Relaxed point defects in InTeCdAs (R3m)

Each is one defect in a periodic cell, named by the atoms that it adds and removes. Nearby atoms may have rearranged, and its site needn't be the most stable one. Unless it was free, the lattice is the bulk crystal's, which may come from another functional.

Cd in place of one In atom (As12Cd13In11Te12, charge -1), relaxed in r2SCAN+rVV10:
48
Lattice="-8.8274 2.5482 -7.3861 -2.2068 -8.9189 -7.3861 -11.0342 1.2741 7.3861" pbc="T T T"
Cd -11.036 -6.368 -14.752
Te -11.041 -6.375 -11.902
Cd -11.024 -3.85 -10.742
As -6.624 -3.819 -8.158
As -4.422 -7.643 -8.127
As -15.434 -3.818 -8.146
As -11.046 -3.829 -8.133
As -8.833 0.001 -8.131
In -17.664 -5.064 -7.404
In -13.239 -5.105 -7.36
In -8.825 -5.089 -7.385
In -4.433 -5.118 -7.396
In -11.003 -1.275 -7.385
In -6.653 -1.27 -7.395
Te -17.67 -5.104 -4.554
Te -19.876 -1.279 -4.556
Te -13.25 -5.111 -4.519
Te -8.816 -5.093 -4.541
Te -4.4 -5.091 -4.538
Te -15.455 -1.277 -4.534
Te -11.043 -1.274 -4.528
Te -6.609 -1.268 -4.538
Te -13.243 2.538 -4.528
Cd -6.596 -6.371 -3.371
Cd -17.669 -2.555 -3.381
Cd -13.238 -2.55 -3.358
Cd -8.813 -2.534 -3.371
Cd -4.406 -2.547 -3.351
Cd -15.446 1.278 -3.357
Cd -11.006 1.287 -3.35
Cd -6.641 1.291 -3.356
Cd -15.477 -6.354 -3.329
Cd -11.008 -6.356 -3.34
As -11.039 -6.372 -0.753
As -8.82 -2.532 -0.761
As -13.248 -2.559 -0.75
As -4.402 -2.538 -0.743
As -15.462 1.277 -0.749
As -11.059 1.263 -0.742
As -6.636 1.275 -0.747
In -11.012 -3.844 -0.021
In -6.607 -3.81 0.004
In -13.262 -0.011 0.027
In -8.837 0.013 0.025
In -4.406 0.033 0.001
Te -13.238 0.005 2.869
Te -8.841 0 2.866
Cd -11.033 -1.303 4.051

In in place of one Te atom (As12Cd12In13Te11, charge +3), relaxed in r2SCAN+rVV10:
48
Lattice="-8.8274 2.5482 -7.3861 -2.2068 -8.9189 -7.3861 -11.0342 1.2741 7.3861" pbc="T T T"
Cd -11.046 -3.518 -10.589
As -4.497 -7.589 -8.226
As -15.477 -3.822 -8.134
As -11.035 -3.848 -8.054
As -6.603 -3.815 -8.146
As -8.844 -0.003 -8.106
In -17.655 -5.132 -7.425
In -15.479 -1.295 -7.355
In -11.119 -1.271 -7.421
In -13.287 -5.056 -7.347
In -8.779 -5.058 -7.343
In -8.796 0.999 -5.139
Te -4.438 -5.186 -4.569
Te -17.781 -5.028 -4.592
Te -6.642 -1.276 -4.569
Te -13.139 2.578 -4.564
Te -8.834 -5.118 -4.527
Te -13.273 -5.032 -4.522
Te -19.857 -1.356 -4.537
Te -10.958 -1.253 -4.545
Te -15.418 -1.241 -4.538
Cd -15.536 -6.275 -3.462
Cd -11.073 -6.351 -3.433
Cd -4.366 -2.646 -3.391
Cd -15.369 1.316 -3.412
Cd -6.654 -6.371 -3.33
Cd -8.791 -2.627 -3.303
Cd -17.586 -2.511 -3.35
Cd -13.266 -2.513 -3.33
Cd -11.341 1.134 -3.1
Cd -6.3 1.131 -3.13
As -10.983 -6.325 -0.813
As -4.477 -2.563 -0.797
As -15.395 1.272 -0.805
As -8.836 -2.554 -0.722
As -13.222 -2.506 -0.741
As -11.015 1.286 -0.584
As -6.634 1.282 -0.614
In -13.257 -7.526 -0.495
In -17.575 0.005 -0.08
In -15.412 -3.779 -0.023
In -11.053 -3.794 0.006
In -4.401 -0.044 -0.005
In -13.247 0.004 0.101
In -8.822 -0.043 0.084
Te -13.262 0.024 2.923
Te -8.825 -0.02 2.912
Cd -11.037 -1.332 3.969

In in place of one As atom (As11Cd12In13Te12, charge -2), relaxed in r2SCAN+rVV10:
48
Lattice="-8.8274 2.5482 -7.3861 -2.2068 -8.9189 -7.3861 -11.0342 1.2741 7.3861" pbc="T T T"
Te -11.089 -6.411 -11.828
Cd -11 -3.82 -10.763
As -11.02 -3.864 -8.155
As -15.417 -3.836 -8.169
As -6.565 -3.793 -8.209
As -8.878 -0.047 -8.056
As -4.456 -7.671 -8.021
In -17.651 -5.1 -7.368
In -13.238 -5.092 -7.421
In -8.753 -5.047 -7.427
In -11.057 -1.336 -7.374
In -8.811 2.529 -7.324
Te -13.318 -5.075 -4.601
Te -8.808 -5.087 -4.622
Te -15.435 -1.249 -4.586
Te -17.577 -5.144 -4.477
Te -4.413 -5.092 -4.529
Te -11.054 -1.301 -4.52
Te -6.609 -1.27 -4.537
Te -19.856 -1.222 -4.503
Te -13.261 2.534 -4.521
Cd -11.069 -6.35 -3.538
Cd -6.634 -6.363 -3.377
Cd -8.811 -2.567 -3.371
Cd -17.633 -2.547 -3.436
Cd -4.394 -2.539 -3.352
Cd -6.595 1.3 -3.37
Cd -13.268 -2.553 -3.339
Cd -11.073 1.239 -3.3
Cd -15.472 1.282 -3.342
Cd -15.405 -6.384 -3.224
In -11.031 -6.365 -0.885
As -8.809 -2.492 -0.775
As -6.637 1.318 -0.762
As -4.416 -2.551 -0.745
As -13.261 -2.509 -0.734
As -15.433 1.246 -0.74
As -11.073 1.252 -0.705
In -6.635 -3.834 -0.056
In -15.438 -3.818 0.004
In -11.022 -3.799 -0.018
In -17.649 0.004 -0.004
In -13.28 -0.012 0.045
In -8.812 0.022 -0.02
In -4.469 0.012 0.011
Te -8.849 -0.033 2.798
Te -13.218 0.007 2.902
Cd -11.009 -1.268 4.121

In in place of one Cd atom (As12Cd11In13Te12, charge +1), relaxed in r2SCAN+rVV10:
48
Lattice="-8.8274 2.5482 -7.3861 -2.2068 -8.9189 -7.3861 -11.0342 1.2741 7.3861" pbc="T T T"
Te -11.013 -6.358 -11.944
Cd -11.033 -3.809 -10.773
As -4.427 -7.64 -8.151
As -11.033 -3.815 -8.163
As -8.832 -0.01 -8.154
As -15.432 -3.817 -8.127
As -6.633 -3.827 -8.133
In -17.614 -5.119 -7.385
In -13.214 -5.108 -7.414
In -8.842 -5.103 -7.408
In -4.423 -5.096 -7.371
In -15.432 -1.263 -7.362
In -11.038 -1.269 -7.379
In -6.629 -1.277 -7.369
Te -17.651 -5.096 -4.55
Te -13.231 -5.106 -4.525
Te -8.83 -5.104 -4.514
Te -4.431 -5.098 -4.535
Te -19.854 -1.279 -4.549
Te -15.46 -1.29 -4.525
Te -11.031 -1.277 -4.54
Te -6.63 -1.291 -4.533
Te -13.241 2.541 -4.542
Cd -15.463 -6.391 -3.364
In -11.025 -6.37 -3.379
Cd -17.66 -2.558 -3.353
Cd -4.412 -2.55 -3.368
Cd -13.226 -2.516 -3.356
Cd -15.41 1.256 -3.358
Cd -11.007 1.286 -3.396
Cd -6.609 1.267 -3.387
Cd -6.591 -6.401 -3.344
Cd -8.832 -2.518 -3.34
As -11.034 -6.372 -0.761
As -13.257 -2.548 -0.758
As -4.413 -2.546 -0.764
As -15.458 1.261 -0.76
As -11.043 1.269 -0.785
As -6.617 1.274 -0.778
As -8.819 -2.54 -0.738
In -11.038 -3.78 0.003
In -13.243 0.001 0.006
In -8.827 0.027 -0.026
In -4.415 -0.002 0.005
In -0.036 -0.019 -0.006
Te -13.248 -0.005 2.842
Te -8.828 0.005 2.862
Cd -11.058 -1.282 4.018

Te in place of one As atom (As22Cd23In23Te24, charge +1), relaxed in r2SCAN+rVV10:
92
Lattice="0 2.5482 14.7722 13.2411 -2.5482 7.3861 11.0342 11.4671 0" pbc="T T T"
Te 4.422 0.011 2.86
Te 6.62 3.827 2.853
Te 8.825 7.644 2.884
Te 13.243 7.646 2.877
Te 11.038 11.466 2.884
Cd 8.822 2.548 4.015
Cd 4.413 2.559 4.018
Cd 11.038 6.34 4.025
Cd 6.605 6.363 4.034
Cd 13.27 10.206 4.036
Cd 17.657 10.193 4.019
As 10.99 -1.233 6.618
As 13.238 2.549 6.626
As 4.421 2.553 6.624
As 8.815 2.558 6.621
As 6.618 6.37 6.639
As 11.031 6.364 6.63
As 15.425 6.373 6.636
As 19.797 6.388 6.62
As 8.826 10.192 6.639
As 13.242 10.195 6.642
As 17.651 10.198 6.628
In 2.213 1.282 7.375
In 6.616 1.277 7.392
In 11.015 1.309 7.397
In 15.451 1.31 7.404
In 4.412 5.092 7.396
In 8.819 5.094 7.393
In 13.227 5.088 7.402
In 17.606 5.09 7.409
In 11.03 8.909 7.379
In 15.446 8.916 7.397
In 19.838 8.928 7.424
In 13.239 -2.299 7.465
Te 2.253 1.299 10.229
Te 6.635 1.28 10.234
Te 11.04 1.264 10.234
Te 15.445 1.273 10.239
Te 4.425 5.104 10.24
Te 8.84 5.087 10.236
Te 13.242 5.088 10.244
Te 17.653 5.094 10.245
Te 11.035 8.865 10.232
Te 15.458 8.915 10.237
Te 19.853 8.918 10.25
Cd 11.033 11.468 11.173
Cd 8.834 0.001 11.398
Cd 13.243 0.014 11.417
Cd 2.211 3.849 11.388
Cd 6.627 3.823 11.397
Cd 11.04 3.808 11.401
Cd 15.449 3.817 11.406
Cd 8.802 7.629 11.393
Cd 13.268 7.631 11.393
Cd 17.653 7.637 11.411
Cd 22.046 7.657 11.418
Cd 15.478 11.454 11.386
As 8.844 0.011 14.005
As 13.245 0.005 14.024
As 6.627 3.807 14.006
As 11.039 3.82 14.01
As 15.452 3.805 14.012
As 2.25 3.865 14.002
As 8.809 7.586 14.005
As 13.256 7.585 14.004
As 17.654 7.643 14.018
Te 11.034 11.467 14.021
As 15.51 11.484 13.999
In 8.834 2.546 14.786
In 13.241 2.548 14.782
In 4.428 2.556 14.805
In 6.588 6.338 14.791
In 11.029 6.348 14.807
In 15.469 6.335 14.788
In 19.854 6.365 14.779
In 13.462 10.064 14.845
In 17.697 10.182 14.782
In 22.069 10.195 14.762
In 8.601 10.066 14.853
Te 8.825 2.55 17.627
Te 13.245 2.553 17.622
Te 11.037 6.357 17.63
Te 15.446 6.372 17.625
Te 19.856 6.367 17.619
Te 17.645 10.197 17.624
Te 22.02 10.217 17.615
Cd 11.039 1.299 18.779
Cd 13.247 5.094 18.791
Cd 17.651 5.1 18.787
Cd 15.457 8.906 18.803
Cd 19.835 8.901 18.781
As 17.66 5.107 21.396

As in place of one Te atom (As24Cd23In23Te22, charge -1), relaxed in r2SCAN+rVV10:
92
Lattice="0 2.5482 14.7722 13.2411 -2.5482 7.3861 11.0342 11.4671 0" pbc="T T T"
In 11.027 11.467 0.295
Te 4.396 -0.023 2.868
Te 6.613 3.818 2.856
Te 8.818 7.674 2.867
Te 13.254 7.671 2.864
As 11.039 11.466 2.882
Cd 13.064 10.293 3.924
Cd 4.392 2.534 4.004
Cd 8.826 2.546 4.02
Cd 6.629 6.373 4.017
Cd 11.036 6.394 4
Cd 17.651 10.196 4.02
As 4.4 2.538 6.623
As 8.829 2.548 6.633
As 13.239 2.537 6.641
As 6.614 6.369 6.632
As 11.032 6.389 6.621
As 15.45 6.372 6.634
As 19.878 6.383 6.637
As 8.828 10.199 6.558
As 13.236 10.194 6.563
As 17.658 10.189 6.631
As 11.076 -1.296 6.666
In 2.177 1.255 7.376
In 6.612 1.271 7.389
In 11.024 1.251 7.416
In 15.448 1.251 7.42
In 4.406 5.082 7.398
In 8.828 5.097 7.386
In 13.23 5.094 7.385
In 17.662 5.1 7.39
In 11.027 8.948 7.375
In 15.426 8.932 7.369
In 19.875 8.937 7.415
Te 2.204 1.278 10.231
Te 6.626 1.275 10.24
Te 8.827 5.099 10.238
Te 13.235 5.107 10.238
Te 17.651 5.095 10.243
Te 11.027 8.946 10.236
Te 15.446 8.927 10.228
Te 11.067 1.27 10.256
Te 15.42 1.272 10.258
Te 4.398 5.082 10.251
Te 19.884 8.898 10.255
Cd 13.245 -0.211 11.313
Cd 22.248 7.749 11.305
Cd 8.848 -0.008 11.388
Cd 6.62 3.822 11.414
Cd 11.035 3.812 11.408
Cd 15.44 3.818 11.409
Cd 8.833 7.652 11.402
Cd 13.232 7.662 11.399
Cd 17.66 7.653 11.397
Cd 11.037 11.489 11.442
Cd 15.442 11.476 11.407
Cd 2.191 3.806 11.452
As 8.839 -0.004 14.008
As 13.241 -0.002 13.951
As 6.619 3.816 14.027
As 11.036 3.826 14.023
As 15.445 3.824 14.023
As 17.653 7.65 14.012
As 8.823 7.652 14.015
As 13.24 7.655 14.012
As 11.034 11.52 14.05
As 15.434 11.477 14.023
As 2.165 3.8 14.061
In 8.828 2.54 14.786
In 13.236 2.522 14.77
In 4.393 2.563 14.806
In 6.617 6.367 14.781
In 11.029 6.376 14.778
In 15.441 6.373 14.779
In 19.876 6.381 14.751
In 8.85 10.2 14.797
In 13.214 10.202 14.798
In 17.65 10.202 14.769
In 22.089 10.179 14.761
Te 8.845 2.538 17.637
Te 13.245 2.541 17.623
Te 11.035 6.375 17.627
Te 15.45 6.372 17.631
Te 19.863 6.371 17.608
Te 17.664 10.191 17.622
Te 22.075 10.193 17.616
Cd 11.054 1.258 18.83
Cd 13.24 5.089 18.797
Cd 17.662 5.091 18.792
Cd 15.447 8.927 18.792
Cd 19.876 8.917 18.793
As 17.65 5.097 21.406
